Relaxed structures: P6/mmm TiB2(0001) on Fm-3m Cs2GeF6(111)

13 cells of TiB2(0001) on 3 of Cs2GeF6(111), with [2-750] along [1-21]; the film is strained by −0.8% and −0.8% in the plane and +0.3% along its normal. The learned potential PET-MAD placed the film on the substrate, for up to three pairs of terminations. DFT then relaxed up to 6 Å on each side of the interface, with the rest of the substrate held and the rest of the film rigid, and the same atoms of each slab alone.

The interface (104 B, 24 Cs, 72 F, 12 Ge and 52 Ti atoms), relaxed in r2SCAN+rVV10:
264
Lattice="0 10.8219 0 -9.372 -5.4109 0 0 0 46.08" pbc="T T F"
Cs -6.247 3.604 6.965
Cs 0.001 3.604 6.965
Cs -3.123 9.015 6.965
F -8.087 -4.666 7.169
F -6.251 -1.488 7.168
F -7.541 0.741 7.17
F -4.963 0.745 7.169
F -1.293 0.741 7.17
F -3.127 3.922 7.168
F -4.417 6.152 7.17
F -1.839 6.156 7.169
F -0.003 9.334 7.168
Ge -6.25 0 8.184
Ge -0.002 0 8.184
Ge -3.126 5.411 8.184
F -7.525 -0.739 9.243
F -4.974 -0.737 9.242
F -6.254 1.473 9.243
F -0.006 1.473 9.243
F -8.098 4.674 9.242
F -4.401 4.672 9.243
F -1.85 4.674 9.242
F -3.13 6.884 9.243
F -1.277 10.083 9.243
Cs -6.245 -3.606 9.522
Cs -9.369 1.805 9.522
Cs -3.121 1.805 9.522
Cs -6.248 0 12.077
Cs 0 0 12.077
Cs -3.124 5.411 12.077
F -7.53 -2.867 12.306
F -4.966 -2.867 12.306
F -3.124 0.324 12.306
F -8.09 2.544 12.306
F -4.406 2.544 12.306
F -1.842 2.544 12.306
F -6.248 5.735 12.306
F 0 5.735 12.306
F -1.282 7.955 12.306
Ge -6.248 -3.607 13.353
Ge -3.124 1.804 13.353
Ge 0 7.215 13.353
F -7.53 -4.347 14.399
F -6.248 -2.127 14.399
F -8.09 1.064 14.399
F -4.406 1.064 14.399
F -1.842 1.064 14.399
F -3.124 3.284 14.399
F -4.966 6.475 14.399
F -1.282 6.475 14.399
F 0 8.695 14.399
Cs -3.124 -1.804 14.628
Cs -6.248 3.607 14.628
Cs 0 3.607 14.628
Cs -6.248 -3.607 17.179
Cs -3.124 1.804 17.179
Cs 0 7.215 17.179
F -8.09 -1.064 17.407
F -4.406 -1.064 17.407
F -1.842 -1.064 17.407
F -6.248 2.127 17.407
F 0 2.127 17.407
F -7.53 4.347 17.407
F -4.966 4.347 17.407
F -1.282 4.347 17.407
F -3.124 7.538 17.407
Ge -3.124 -1.804 18.454
Ge -6.248 3.607 18.454
Ge 0 3.607 18.454
F -8.09 -2.544 19.501
F -4.406 -2.544 19.501
F -3.124 -0.324 19.501
F -7.53 2.867 19.501
F -4.966 2.867 19.501
F -1.282 2.867 19.501
F -6.248 5.087 19.501
F 0 5.087 19.501
F -1.842 8.278 19.501
Cs -6.248 0 19.729
Cs 0 0 19.729
Cs -3.124 5.411 19.729
Cs -9.367 -1.805 22.263
Cs -6.252 3.611 22.264
Cs -3.13 9.014 22.265
F -8.114 -4.671 22.512
F -6.236 -1.464 22.516
F -7.507 0.738 22.509
F -4.963 0.737 22.526
F -1.285 0.74 22.522
F -3.127 3.927 22.522
F -4.396 6.131 22.513
F -1.854 6.13 22.507
F -0.011 9.36 22.508
Ge -6.241 0.004 23.589
Ge -0.01 0.001 23.586
Ge -3.123 5.4 23.586
F -7.538 -0.741 24.588
F -4.961 -0.739 24.61
F -1.298 -0.748 24.597
F -6.246 1.495 24.599
F -0.007 1.484 24.605
F -8.087 4.664 24.586
F -4.407 4.662 24.607
F -1.83 4.658 24.596
F -3.119 6.895 24.587
Cs -0.002 7.213 24.645
Cs -3.122 1.804 24.697
Cs -6.25 7.21 24.65
Ti -2.403 -1.077 28.639
Ti -5.282 -0.25 28.626
Ti -8.183 0.595 28.65
Ti -0.242 1.003 28.629
Ti -6.01 2.666 28.637
Ti -8.891 3.488 28.646
Ti -0.964 3.918 28.635
Ti -3.847 4.744 28.63
Ti -1.671 6.829 28.649
Ti -7.442 -2.337 28.653
Ti -3.124 1.833 28.674
Ti -6.729 5.588 28.653
Ti -4.577 7.66 28.65
B -7.933 -3.994 30.189
B -6.248 -3.577 30.194
B -9.132 -2.744 30.183
B -5.768 -1.911 30.188
B -4.085 -1.495 30.184
B -8.652 -1.081 30.185
B -6.968 -0.663 30.183
B -3.606 0.167 30.189
B -1.921 0.585 30.189
B -6.489 1 30.183
B -4.808 1.417 30.187
B -7.689 2.251 30.19
B -1.441 2.251 30.188
B -4.328 3.083 30.188
B -2.644 3.501 30.188
B -7.21 3.915 30.187
B -5.527 4.331 30.184
B -8.412 5.164 30.185
B -2.165 5.163 30.184
B -0.481 5.579 30.19
B -5.047 5.995 30.188
B -3.364 6.412 30.184
B -0.001 7.245 30.195
B -2.885 8.077 30.185
B -1.202 8.495 30.189
B -0.722 10.158 30.183
Ti -7.451 -2.327 31.81
Ti -2.403 -1.081 31.809
Ti -5.288 -0.247 31.809
Ti -8.17 0.584 31.81
Ti -0.24 1.001 31.809
Ti -3.124 1.834 31.815
Ti -6.008 2.666 31.809
Ti -8.892 3.501 31.811
Ti -0.961 3.914 31.809
Ti -3.845 4.749 31.809
Ti -6.73 5.578 31.811
Ti -1.684 6.828 31.811
Ti -4.565 7.661 31.811
B -7.931 -3.993 33.423
B -6.248 -3.577 33.423
B -9.132 -2.745 33.423
B -5.768 -1.912 33.423
B -4.086 -1.496 33.423
B -8.652 -1.08 33.423
B -6.969 -0.663 33.423
B -3.605 0.169 33.423
B -1.923 0.585 33.423
B -6.489 1.002 33.423
B -4.807 1.418 33.423
B -7.69 2.25 33.423
B -1.442 2.25 33.423
B -4.326 3.083 33.423
B -2.644 3.499 33.423
B -7.21 3.915 33.423
B -5.527 4.331 33.423
B -8.411 5.164 33.423
B -2.163 5.164 33.423
B -0.481 5.58 33.423
B -5.047 5.996 33.423
B -3.365 6.412 33.423
B 0 7.245 33.423
B -2.884 8.077 33.423
B -1.202 8.493 33.423
B -0.721 10.158 33.423
Ti -7.45 -2.328 35.036
Ti -2.404 -1.08 35.036
Ti -5.287 -0.247 35.036
Ti -8.171 0.585 35.036
Ti -0.241 1.002 35.036
Ti -3.124 1.834 35.036
Ti -6.008 2.666 35.036
Ti -8.892 3.499 35.036
Ti -0.962 3.915 35.036
Ti -3.845 4.748 35.036
Ti -6.729 5.58 35.036
Ti -1.683 6.829 35.036
Ti -4.566 7.661 35.036
B -7.931 -3.994 36.639
B -6.249 -3.578 36.639
B -9.133 -2.746 36.639
B -5.768 -1.913 36.639
B -4.086 -1.497 36.639
B -8.652 -1.08 36.639
B -6.97 -0.664 36.639
B -3.606 0.168 36.639
B -1.923 0.584 36.639
B -6.489 1.001 36.639
B -4.807 1.417 36.639
B -7.691 2.249 36.639
B -1.443 2.249 36.639
B -4.326 3.082 36.639
B -2.644 3.498 36.639
B -7.21 3.914 36.639
B -5.528 4.33 36.639
B -8.412 5.163 36.639
B -2.164 5.163 36.639
B -0.481 5.579 36.639
B -5.047 5.995 36.639
B -3.365 6.411 36.639
B -0.001 7.244 36.639
B -2.885 8.077 36.639
B -1.202 8.493 36.639
B -0.722 10.158 36.639
Ti -7.452 -2.331 38.28
Ti -2.405 -1.082 38.28
Ti -5.289 -0.25 38.28
Ti -8.173 0.583 38.28
Ti -0.242 0.999 38.28
Ti -3.126 1.831 38.28
Ti -6.01 2.664 38.28
Ti -8.894 3.496 38.28
Ti -0.963 3.912 38.28
Ti -3.847 4.745 38.28
Ti -6.731 5.577 38.28
Ti -1.684 6.826 38.28
Ti -4.568 7.658 38.28
B -7.933 -3.995 39.79
B -6.25 -3.581 39.79
B -9.134 -2.748 39.79
B -5.771 -1.914 39.79
B -4.087 -1.5 39.79
B -8.654 -1.082 39.79
B -6.971 -0.667 39.79
B -3.608 0.167 39.79
B -1.924 0.582 39.79
B -6.492 0.999 39.79
B -4.808 1.414 39.79
B -7.692 2.247 39.79
B -1.445 2.248 39.79
B -4.329 3.081 39.79
B -2.645 3.495 39.79
B -7.213 3.913 39.79
B -5.529 4.328 39.79
B -8.413 5.16 39.79
B -2.166 5.162 39.79
B -0.482 5.576 39.79
B -5.05 5.994 39.79
B -3.366 6.409 39.79
B -0.003 7.243 39.79
B -2.887 8.075 39.79
B -1.204 8.49 39.79
B -0.724 10.156 39.79

The strained slab of P6/mmm TiB2(0001) alone (104 B and 52 Ti atoms), relaxed in r2SCAN+rVV10:
156
Lattice="0 10.8219 0 -9.372 -5.4109 0 0 0 25.6" pbc="T T F"
Ti -7.447 -2.326 7.239
Ti -2.401 -1.077 7.239
Ti -5.284 -0.245 7.239
Ti -8.168 0.588 7.239
Ti -0.238 1.004 7.239
Ti -3.121 1.837 7.239
Ti -6.005 2.669 7.239
Ti -8.889 3.501 7.239
Ti -0.959 3.918 7.239
Ti -3.842 4.75 7.239
Ti -6.726 5.583 7.239
Ti -1.68 6.831 7.239
Ti -4.563 7.664 7.239
B -7.928 -3.991 8.784
B -6.245 -3.574 8.784
B -9.129 -2.742 8.784
B -5.766 -1.91 8.784
B -4.082 -1.493 8.784
B -8.649 -1.078 8.784
B -6.966 -0.66 8.784
B -3.603 0.171 8.784
B -1.919 0.588 8.784
B -6.486 1.004 8.784
B -4.803 1.421 8.784
B -9.37 1.836 8.784
B -7.687 2.253 8.784
B -1.44 2.252 8.784
B -4.324 3.085 8.784
B -2.64 3.502 8.784
B -7.207 3.917 8.784
B -5.524 4.334 8.784
B -8.408 5.167 8.784
B -2.161 5.166 8.784
B -0.477 5.583 8.784
B -5.045 5.998 8.784
B -3.361 6.416 8.784
B -2.882 8.08 8.784
B -1.198 8.497 8.784
B -0.719 10.161 8.784
Ti -7.447 -2.326 10.407
Ti -2.401 -1.077 10.407
Ti -5.284 -0.245 10.407
Ti -8.168 0.588 10.407
Ti -0.238 1.004 10.407
Ti -3.121 1.837 10.407
Ti -6.005 2.669 10.407
Ti -8.889 3.502 10.407
Ti -0.959 3.918 10.407
Ti -3.842 4.75 10.407
Ti -6.726 5.583 10.407
Ti -1.68 6.831 10.407
Ti -4.563 7.664 10.407
B -7.928 -3.991 12.021
B -6.245 -3.574 12.021
B -9.129 -2.742 12.021
B -5.765 -1.909 12.021
B -4.083 -1.493 12.021
B -8.649 -1.077 12.021
B -6.966 -0.661 12.021
B -3.602 0.172 12.021
B -1.92 0.588 12.021
B -6.486 1.004 12.021
B -4.804 1.42 12.021
B -9.369 1.837 12.021
B -7.687 2.253 12.021
B -1.439 2.253 12.021
B -4.323 3.085 12.021
B -2.641 3.502 12.021
B -7.207 3.918 12.021
B -5.524 4.334 12.021
B -8.408 5.166 12.021
B -2.16 5.166 12.021
B -0.478 5.583 12.021
B -5.044 5.999 12.021
B -3.362 6.415 12.021
B -2.881 8.08 12.021
B -1.199 8.496 12.021
B -0.718 10.161 12.021
Ti -7.447 -2.326 13.635
Ti -2.401 -1.077 13.635
Ti -5.284 -0.245 13.635
Ti -8.168 0.588 13.635
Ti -0.238 1.004 13.635
Ti -3.121 1.837 13.635
Ti -6.005 2.669 13.635
Ti -8.889 3.502 13.635
Ti -0.959 3.918 13.635
Ti -3.842 4.75 13.635
Ti -6.726 5.583 13.635
Ti -1.68 6.831 13.635
Ti -4.563 7.664 13.635
B -7.928 -3.991 15.238
B -6.246 -3.575 15.237
B -9.13 -2.743 15.237
B -5.765 -1.91 15.238
B -4.083 -1.494 15.237
B -8.649 -1.078 15.238
B -6.967 -0.662 15.237
B -3.603 0.171 15.238
B -1.92 0.587 15.237
B -6.486 1.003 15.238
B -4.804 1.419 15.237
B -9.37 1.836 15.238
B -7.688 2.252 15.237
B -1.44 2.252 15.238
B -4.323 3.084 15.238
B -2.641 3.501 15.237
B -7.207 3.917 15.238
B -5.525 4.333 15.237
B -8.409 5.166 15.237
B -2.161 5.166 15.238
B -0.478 5.582 15.237
B -5.044 5.998 15.238
B -3.362 6.414 15.237
B -2.881 8.079 15.238
B -1.199 8.495 15.237
B -0.719 10.16 15.238
Ti -7.449 -2.328 16.878
Ti -2.402 -1.08 16.878
Ti -5.286 -0.247 16.878
Ti -8.17 0.585 16.878
Ti -0.239 1.002 16.878
Ti -3.123 1.834 16.878
Ti -6.007 2.666 16.878
Ti -8.891 3.499 16.878
Ti -0.96 3.915 16.878
Ti -3.844 4.748 16.878
Ti -6.728 5.58 16.878
Ti -1.681 6.829 16.878
Ti -4.565 7.661 16.878
B -7.93 -3.993 18.389
B -6.247 -3.578 18.388
B -9.131 -2.745 18.388
B -5.768 -1.911 18.389
B -4.084 -1.497 18.388
B -8.651 -1.079 18.389
B -6.968 -0.664 18.388
B -3.605 0.17 18.389
B -1.921 0.584 18.388
B -6.489 1.002 18.389
B -4.805 1.417 18.388
B -7.689 2.249 18.388
B -1.442 2.251 18.389
B -4.326 3.083 18.389
B -2.642 3.498 18.388
B -7.21 3.916 18.389
B -5.526 4.33 18.388
B -8.41 5.163 18.388
B -2.163 5.165 18.389
B -0.479 5.579 18.388
B -5.047 5.997 18.389
B -3.363 6.412 18.388
B 0 7.246 18.389
B -2.884 8.078 18.389
B -1.2 8.493 18.388
B -0.721 10.159 18.389

The interface (104 B, 24 Cs, 72 F, 12 Ge and 52 Ti atoms), relaxed in r2SCAN+rVV10:
264
Lattice="0 10.8219 0 -9.372 -5.4109 0 0 0 46.08" pbc="T T F"
Cs -6.247 3.604 7.001
Cs 0.001 3.604 7.001
Cs -3.123 9.015 7.001
F -8.087 -4.666 7.204
F -6.251 -1.488 7.204
F -7.541 0.741 7.205
F -4.963 0.745 7.204
F -1.293 0.741 7.205
F -3.127 3.922 7.204
F -4.417 6.152 7.205
F -1.839 6.156 7.204
F -0.003 9.334 7.204
Ge -6.25 0 8.219
Ge -0.002 0 8.219
Ge -3.126 5.411 8.219
F -7.525 -0.739 9.278
F -4.974 -0.737 9.278
F -6.254 1.473 9.279
F -0.006 1.473 9.279
F -8.098 4.674 9.278
F -4.401 4.672 9.278
F -1.85 4.674 9.278
F -3.13 6.884 9.279
F -1.277 10.083 9.278
Cs -6.245 -3.606 9.558
Cs -9.369 1.805 9.558
Cs -3.121 1.805 9.558
Cs -6.248 0 12.113
Cs 0 0 12.113
Cs -3.124 5.411 12.113
F -7.53 -2.867 12.342
F -4.966 -2.867 12.342
F -3.124 0.324 12.342
F -8.09 2.544 12.342
F -4.406 2.544 12.342
F -1.842 2.544 12.342
F -6.248 5.735 12.342
F 0 5.735 12.342
F -1.282 7.955 12.342
Ge -6.248 -3.607 13.388
Ge -3.124 1.804 13.388
Ge 0 7.215 13.388
F -7.53 -4.347 14.435
F -6.248 -2.127 14.435
F -8.09 1.064 14.435
F -4.406 1.064 14.435
F -1.842 1.064 14.435
F -3.124 3.284 14.435
F -4.966 6.475 14.435
F -1.282 6.475 14.435
F 0 8.695 14.435
Cs -3.124 -1.804 14.664
Cs -6.248 3.607 14.664
Cs 0 3.607 14.664
Cs -6.248 -3.607 17.214
Cs -3.124 1.804 17.214
Cs 0 7.215 17.214
F -8.09 -1.064 17.443
F -4.406 -1.064 17.443
F -1.842 -1.064 17.443
F -6.248 2.127 17.443
F 0 2.127 17.443
F -7.53 4.347 17.443
F -4.966 4.347 17.443
F -1.282 4.347 17.443
F -3.124 7.538 17.443
Ge -3.124 -1.804 18.49
Ge -6.248 3.607 18.49
Ge 0 3.607 18.49
F -8.09 -2.544 19.536
F -4.406 -2.544 19.536
F -3.124 -0.324 19.536
F -7.53 2.867 19.536
F -4.966 2.867 19.536
F -1.282 2.867 19.536
F -6.248 5.087 19.536
F 0 5.087 19.536
F -1.842 8.278 19.536
Cs -6.248 0 19.765
Cs 0 0 19.765
Cs -3.124 5.411 19.765
Cs -9.367 -1.786 22.323
Cs -3.136 -1.785 22.323
Cs -6.252 3.613 22.323
F -8.102 -4.669 22.564
F -6.248 -1.457 22.59
F -7.52 0.742 22.583
F -4.981 0.746 22.584
F -1.272 0.759 22.561
F -3.124 3.963 22.565
F -4.406 6.156 22.566
F -1.865 6.168 22.561
F -0.016 9.373 22.562
Ge -0.007 0.018 23.634
Ge -3.131 5.431 23.634
Ge -6.25 0.012 23.658
F -9.368 -3.904 24.644
F -1.303 -0.715 24.643
F -8.098 4.673 24.645
F -4.414 4.678 24.646
F -1.835 4.695 24.643
F -3.138 6.92 24.643
F -7.539 -0.732 24.667
F -4.959 -0.727 24.669
F -6.254 1.505 24.663
Cs -3.112 1.84 24.686
Cs -6.258 7.202 24.707
Cs -0.021 7.242 24.676
B -7.366 -3.145 27.92
B -5.681 -2.728 27.925
B -8.566 -1.897 27.898
B -5.201 -1.064 27.902
B -3.516 -0.645 27.904
B -8.087 -0.231 27.904
B -6.404 0.187 27.908
B -0.155 0.186 27.908
B -9.288 1.017 27.928
B -3.038 1.015 27.926
B -1.359 1.434 27.91
B -5.922 1.852 27.899
B -4.239 2.27 27.921
B -8.804 2.685 27.923
B -7.126 3.101 27.902
B -0.879 3.095 27.898
B -3.758 3.924 27.902
B -2.078 4.342 27.896
B -6.644 4.77 27.898
B -4.967 5.188 27.896
B -7.843 6.018 27.907
B -1.593 6.015 27.908
B -4.487 6.846 27.909
B -2.792 7.264 27.898
B -2.314 8.924 27.897
B -0.632 9.341 27.905
Ti -9.049 -3.56 29.41
Ti -6.885 -1.478 29.409
Ti -1.835 -0.234 29.41
Ti -4.721 0.602 29.408
Ti -7.604 1.435 29.41
Ti -2.558 2.68 29.418
Ti -5.444 3.52 29.405
Ti -8.322 4.352 29.409
Ti -0.398 4.76 29.408
Ti -3.279 5.597 29.394
Ti -6.164 6.432 29.42
Ti -1.114 7.678 29.417
Ti -3.997 8.51 29.407
B -7.365 -3.144 31.065
B -5.681 -2.727 31.064
B -8.566 -1.895 31.062
B -5.202 -1.064 31.062
B -3.519 -0.647 31.062
B -8.086 -0.231 31.063
B -6.402 0.186 31.063
B -0.155 0.185 31.061
B -9.286 1.018 31.064
B -3.04 1.017 31.064
B -1.356 1.435 31.064
B -5.923 1.85 31.062
B -4.24 2.268 31.063
B -8.806 2.682 31.064
B -7.123 3.101 31.061
B -0.877 3.099 31.064
B -3.761 3.932 31.061
B -2.078 4.349 31.062
B -6.643 4.764 31.063
B -4.96 5.181 31.061
B -7.845 6.014 31.064
B -1.598 6.012 31.062
B -4.48 6.845 31.062
B -2.798 7.261 31.061
B -2.318 8.925 31.063
B -0.635 9.343 31.064
Ti -9.047 -3.56 32.682
Ti -6.884 -1.479 32.682
Ti -1.837 -0.231 32.682
Ti -4.721 0.602 32.682
Ti -7.605 1.434 32.682
Ti -2.558 2.683 32.682
Ti -5.442 3.515 32.682
Ti -8.326 4.348 32.682
Ti -0.396 4.764 32.682
Ti -3.279 5.597 32.682
Ti -6.163 6.429 32.682
Ti -1.116 7.678 32.682
Ti -4 8.51 32.682
B -7.364 -3.144 34.295
B -5.682 -2.728 34.295
B -8.566 -1.895 34.295
B -5.202 -1.063 34.295
B -3.519 -0.647 34.295
B -8.085 -0.231 34.295
B -6.403 0.186 34.295
B -0.155 0.186 34.295
B -9.287 1.018 34.295
B -3.039 1.018 34.295
B -1.357 1.434 34.295
B -5.923 1.851 34.295
B -4.24 2.267 34.295
B -8.806 2.683 34.295
B -7.124 3.099 34.295
B -0.876 3.099 34.295
B -3.76 3.932 34.295
B -2.078 4.348 34.295
B -6.644 4.764 34.295
B -4.961 5.18 34.295
B -7.845 6.013 34.295
B -1.597 6.013 34.295
B -4.481 6.845 34.295
B -2.799 7.261 34.295
B -2.318 8.926 34.295
B -0.636 9.343 34.295
Ti -9.047 -3.561 35.891
Ti -6.885 -1.48 35.891
Ti -1.838 -0.231 35.891
Ti -4.722 0.601 35.891
Ti -7.606 1.434 35.891
Ti -2.559 2.683 35.891
Ti -5.443 3.515 35.891
Ti -8.326 4.347 35.891
Ti -0.396 4.764 35.891
Ti -3.28 5.596 35.891
Ti -6.164 6.429 35.891
Ti -1.117 7.677 35.891
Ti -4.001 8.51 35.891
B -7.367 -3.145 37.52
B -5.685 -2.729 37.52
B -8.569 -1.897 37.52
B -5.204 -1.064 37.52
B -3.522 -0.648 37.52
B -8.088 -0.232 37.52
B -6.406 0.184 37.52
B -0.158 0.184 37.52
B -9.29 1.017 37.52
B -3.041 1.017 37.52
B -1.36 1.433 37.52
B -5.925 1.85 37.52
B -4.243 2.265 37.52
B -8.809 2.682 37.52
B -7.127 3.098 37.52
B -0.878 3.098 37.52
B -3.762 3.931 37.52
B -2.08 4.347 37.52
B -6.646 4.763 37.52
B -4.964 5.179 37.52
B -7.848 6.012 37.52
B -1.599 6.012 37.52
B -4.483 6.844 37.52
B -2.801 7.26 37.52
B -2.32 8.925 37.52
B -0.639 9.341 37.52
Ti -9.049 -3.561 39.105
Ti -6.886 -1.48 39.105
Ti -1.84 -0.231 39.105
Ti -4.723 0.601 39.105
Ti -7.607 1.434 39.105
Ti -2.561 2.682 39.105
Ti -5.444 3.515 39.105
Ti -8.328 4.347 39.105
Ti -0.398 4.764 39.105
Ti -3.281 5.596 39.105
Ti -6.165 6.429 39.105
Ti -1.119 7.677 39.105
Ti -4.002 8.51 39.105

The strained slab of P6/mmm TiB2(0001) alone (104 B and 52 Ti atoms), relaxed in r2SCAN+rVV10:
156
Lattice="0 10.8219 0 -9.372 -5.4109 0 0 0 25.6" pbc="T T F"
B -7.363 -3.142 7.193
B -5.682 -2.725 7.193
B -8.565 -1.893 7.193
B -5.2 -1.061 7.193
B -3.519 -0.644 7.193
B -8.084 -0.228 7.193
B -6.402 0.189 7.193
B -0.154 0.188 7.193
B -9.286 1.021 7.193
B -3.038 1.02 7.193
B -1.356 1.437 7.193
B -5.921 1.853 7.193
B -4.24 2.27 7.193
B -8.805 2.685 7.193
B -7.123 3.102 7.193
B -0.875 3.101 7.193
B -3.759 3.934 7.193
B -2.077 4.351 7.193
B -6.642 4.766 7.193
B -4.961 5.183 7.193
B -7.844 6.016 7.193
B -1.596 6.015 7.193
B -4.48 6.847 7.193
B -2.798 7.265 7.193
B -2.317 8.928 7.193
B -0.635 9.346 7.193
Ti -9.046 -3.558 8.699
Ti -3.999 -2.309 8.699
Ti -6.883 -1.477 8.699
Ti -1.836 -0.228 8.699
Ti -4.72 0.605 8.699
Ti -7.604 1.437 8.699
Ti -2.557 2.686 8.699
Ti -5.441 3.518 8.699
Ti -8.325 4.351 8.699
Ti -0.395 4.767 8.699
Ti -3.278 5.599 8.699
Ti -6.162 6.432 8.699
Ti -1.115 7.68 8.699
B -7.364 -3.142 10.35
B -5.681 -2.725 10.349
B -8.565 -1.892 10.349
B -5.201 -1.061 10.35
B -3.518 -0.644 10.349
B -8.085 -0.229 10.35
B -6.402 0.189 10.349
B -0.155 0.188 10.35
B -9.285 1.021 10.349
B -3.038 1.02 10.35
B -1.355 1.438 10.349
B -5.922 1.852 10.35
B -4.239 2.27 10.349
B -8.806 2.685 10.35
B -7.123 3.103 10.349
B -0.876 3.101 10.35
B -3.759 3.933 10.35
B -2.076 4.351 10.349
B -6.643 4.766 10.35
B -4.96 5.184 10.349
B -7.844 6.016 10.349
B -1.597 6.015 10.35
B -4.48 6.847 10.35
B -2.797 7.265 10.349
B -2.317 8.928 10.35
B -0.634 9.346 10.349
Ti -9.046 -3.558 11.966
Ti -3.999 -2.309 11.966
Ti -6.883 -1.476 11.966
Ti -1.836 -0.228 11.966
Ti -4.72 0.605 11.966
Ti -7.604 1.437 11.966
Ti -2.557 2.686 11.966
Ti -5.441 3.518 11.966
Ti -8.325 4.351 11.966
Ti -0.394 4.767 11.966
Ti -3.278 5.599 11.966
Ti -6.162 6.432 11.966
Ti -1.115 7.681 11.966
B -7.363 -3.141 13.579
B -5.681 -2.725 13.579
B -8.565 -1.893 13.579
B -5.201 -1.06 13.579
B -3.518 -0.644 13.579
B -8.084 -0.228 13.579
B -6.402 0.188 13.579
B -0.154 0.188 13.579
B -9.286 1.021 13.579
B -3.038 1.021 13.579
B -1.356 1.437 13.579
B -5.921 1.853 13.579
B -4.239 2.27 13.579
B -8.805 2.686 13.579
B -7.123 3.102 13.579
B -0.875 3.102 13.579
B -3.759 3.934 13.579
B -2.077 4.351 13.579
B -6.642 4.767 13.579
B -4.96 5.183 13.579
B -7.844 6.016 13.579
B -1.596 6.016 13.579
B -4.48 6.848 13.579
B -2.797 7.264 13.579
B -2.317 8.929 13.579
B -0.635 9.345 13.579
Ti -9.046 -3.558 15.176
Ti -4 -2.309 15.176
Ti -6.883 -1.477 15.176
Ti -1.837 -0.228 15.176
Ti -4.721 0.604 15.176
Ti -7.604 1.437 15.176
Ti -2.558 2.685 15.176
Ti -5.442 3.518 15.176
Ti -8.325 4.35 15.176
Ti -0.395 4.766 15.176
Ti -3.279 5.599 15.176
Ti -6.163 6.431 15.176
Ti -1.116 7.68 15.176
B -7.366 -3.143 16.805
B -5.684 -2.727 16.805
B -8.568 -1.894 16.805
B -5.203 -1.061 16.805
B -3.521 -0.645 16.805
B -8.087 -0.229 16.805
B -6.405 0.187 16.805
B -0.157 0.187 16.805
B -9.289 1.02 16.805
B -3.04 1.02 16.805
B -1.359 1.436 16.805
B -5.924 1.852 16.805
B -4.242 2.268 16.805
B -8.808 2.685 16.805
B -7.126 3.101 16.805
B -0.877 3.101 16.805
B -3.761 3.933 16.805
B -2.079 4.349 16.805
B -6.645 4.766 16.805
B -4.963 5.182 16.805
B -7.847 6.014 16.805
B -1.598 6.014 16.805
B -4.482 6.847 16.805
B -2.8 7.263 16.805
B -2.319 8.928 16.805
B -0.637 9.344 16.805
Ti -9.048 -3.558 18.389
Ti -4.001 -2.309 18.389
Ti -6.885 -1.477 18.389
Ti -1.839 -0.228 18.389
Ti -4.722 0.604 18.389
Ti -7.606 1.437 18.389
Ti -2.559 2.685 18.389
Ti -5.443 3.518 18.389
Ti -8.327 4.35 18.389
Ti -0.397 4.766 18.389
Ti -3.28 5.599 18.389
Ti -6.164 6.431 18.389
Ti -1.118 7.68 18.389
